Relaxed point defects in CuHg2AlSe4 (I-4)

Each is one defect in a periodic cell, named by the atoms that it adds and removes. Nearby atoms may have rearranged, and its site needn't be the most stable one. Unless it was free, the lattice is the bulk crystal's, which may come from another functional.

One interstitial Cd atom (Al6CdCu6Hg12Se24, charge +2), relaxed in r2SCAN:
49
Lattice="2.9578 -8.8735 -5.7653 2.9578 8.8735 -5.7653 8.8735 -2.9578 5.7653" pbc="T T T"
Cu 5.911 0.025 -11.491
Hg 6.17 -2.961 -8.607
Al 8.863 -0.007 -8.623
Se 7.635 1.526 -7.252
Se 10.113 -1.501 -7.222
Se 4.295 -1.303 -7.159
Se 4.215 4.49 -7.206
Se 7.615 -4.545 -7.116
Cu 8.805 -2.937 -5.857
Cu 3.062 2.95 -5.831
Hg 5.827 -5.993 -5.699
Hg 6.139 0.182 -5.551
Hg 11.576 -0.118 -5.512
Se 7.376 -7.702 -4.356
Se 4.45 -4.159 -4.393
Se 10.369 -4.124 -4.303
Se 7.434 -1.739 -4.323
Se 13.336 -1.655 -4.327
Se 4.407 1.715 -4.308
Se 10.289 1.8 -4.311
Se 7.353 4.193 -4.328
Se 4.451 7.65 -4.346
Cd 11.834 -5.915 -3.039
Hg 2.969 -5.811 -2.913
Al 5.909 -2.951 -2.908
Hg 2.949 -0.099 -2.934
Hg 8.865 0.018 -2.881
Al 5.888 2.963 -2.886
Hg 8.613 -5.957 -2.846
Al 11.848 -2.804 -2.846
Se 4.687 -1.49 -1.459
Se 10.655 4.501 -1.465
Se 10.505 -7.582 -1.412
Se 7.136 -4.372 -1.403
Se 10.565 -1.408 -1.405
Se 1.282 1.385 -1.438
Se 7.075 1.43 -1.438
Hg 8.868 2.976 -0.438
Cu 11.846 -5.936 -0.163
Cu 5.874 -5.872 -0.034
Hg 8.931 -2.97 0.015
Hg 2.983 -2.936 -0.017
Cu 5.91 -0.069 0.018
Se 10.372 -4.734 1.358
Se 7.406 -1.297 1.407
Se 10.351 1.176 1.457
Hg 5.898 -2.968 2.818
Al 8.903 -5.9 2.858
Al 8.882 -0.159 2.902

One interstitial Cd atom (Al6CdCu6Hg12Se24), loosely relaxed in r2SCAN:
49
Lattice="2.9578 -8.8735 -5.7653 2.9578 8.8735 -5.7653 8.8735 -2.9578 5.7653" pbc="T T T"
Cu 5.908 -0.019 -11.501
Hg 5.581 -2.929 -8.716
Al 8.746 -0.082 -8.65
Se 7.52 -4.534 -7.256
Se 10.072 -1.477 -7.232
Se 7.675 1.479 -7.18
Se 4.212 4.518 -7.167
Se 4.177 -1.398 -7.095
Cu 8.834 -3.051 -5.859
Hg 11.812 -0.101 -5.761
Cu 3.038 2.972 -5.771
Hg 6.014 -0.005 -5.727
Cu 8.881 2.947 -5.716
Hg 5.543 -6.027 -5.597
Cd 8.783 -5.951 -5.311
Se 10.767 -3.8 -4.588
Se 4.476 1.698 -4.355
Se 7.348 4.22 -4.39
Se 4.488 -4.082 -4.303
Se 7.468 -1.77 -4.326
Se 10.39 1.726 -4.337
Se 4.28 7.486 -4.256
Se 13.484 -1.576 -4.249
Hg 9.08 -0.14 -3.016
Hg 2.983 0.001 -2.894
Al 5.912 2.985 -2.939
Hg 3.049 -5.779 -2.809
Al 6.025 -2.981 -2.83
Al 11.99 -2.819 -2.847
Hg 8.935 -5.992 -2.723
Se 4.723 -1.492 -1.522
Se 1.169 1.4 -1.527
Se 7.279 1.572 -1.534
Se 10.609 4.488 -1.52
Se 10.645 -1.485 -1.366
Se 10.69 -7.507 -1.254
Se 7.138 -4.397 -1.304
Cu 5.989 0.075 -0.167
Cu 11.805 -5.869 0.046
Hg 8.827 -2.905 0.046
Hg 2.981 -2.825 -0.009
Hg 9.101 3.04 0.102
Se 3.926 0.726 0.963
Se 10.328 -4.645 1.431
Se 7.307 -1.171 1.422
Se 10.307 1.108 1.429
Hg 5.849 -2.953 2.822
Al 8.896 -5.898 2.883
Al 8.78 -0.03 2.917

One interstitial Cd atom (Al6CdCu6Hg12Se24, charge +1, atomic moments summing to 0.6 μB), relaxed in r2SCAN:
49
Lattice="2.9578 -8.8735 -5.7653 2.9578 8.8735 -5.7653 8.8735 -2.9578 5.7653" pbc="T T T"
Cu 5.918 -0.012 -11.504
Hg 5.647 -2.846 -8.772
Al 8.749 -0.112 -8.568
Se 7.539 -4.472 -7.317
Se 10.09 -1.508 -7.166
Se 7.635 1.472 -7.171
Se 4.211 4.488 -7.19
Se 4.19 -1.433 -7.099
Cu 8.881 -3.105 -5.802
Cu 3.022 2.977 -5.775
Hg 5.64 -5.977 -5.727
Hg 5.992 -0.011 -5.72
Hg 11.807 -0.047 -5.73
Cu 8.882 2.947 -5.745
Cd 8.837 -5.93 -5.432
Se 7.127 -7.839 -4.401
Se 10.622 -4.045 -4.352
Se 7.435 -1.793 -4.353
Se 4.459 1.698 -4.365
Se 7.391 4.232 -4.387
Se 4.442 -4.134 -4.306
Se 13.401 -1.648 -4.292
Se 10.37 1.733 -4.328
Se 4.374 7.551 -4.312
Hg 9.068 -0.179 -3.042
Al 5.923 2.981 -2.983
Al 5.951 -2.952 -2.863
Hg 2.989 -0.014 -2.919
Hg 2.997 -5.858 -2.847
Al 11.969 -2.844 -2.796
Hg 8.906 -5.924 -2.684
Se 7.256 1.511 -1.574
Se 4.709 -1.461 -1.467
Se 1.188 1.411 -1.511
Se 10.611 4.507 -1.505
Se 10.621 -7.463 -1.358
Se 7.135 -4.411 -1.381
Se 10.624 -1.487 -1.359
Cu 5.922 0.126 -0.082
Cu 11.789 -5.903 0.025
Hg 2.983 -2.896 -0.04
Hg 9.088 2.987 -0.02
Hg 8.823 -2.931 0.054
Se 10.325 -4.655 1.429
Se 7.334 -1.176 1.403
Se 10.335 1.156 1.429
Hg 5.866 -2.915 2.827
Al 8.889 -5.899 2.887
Al 8.82 -0.021 2.883
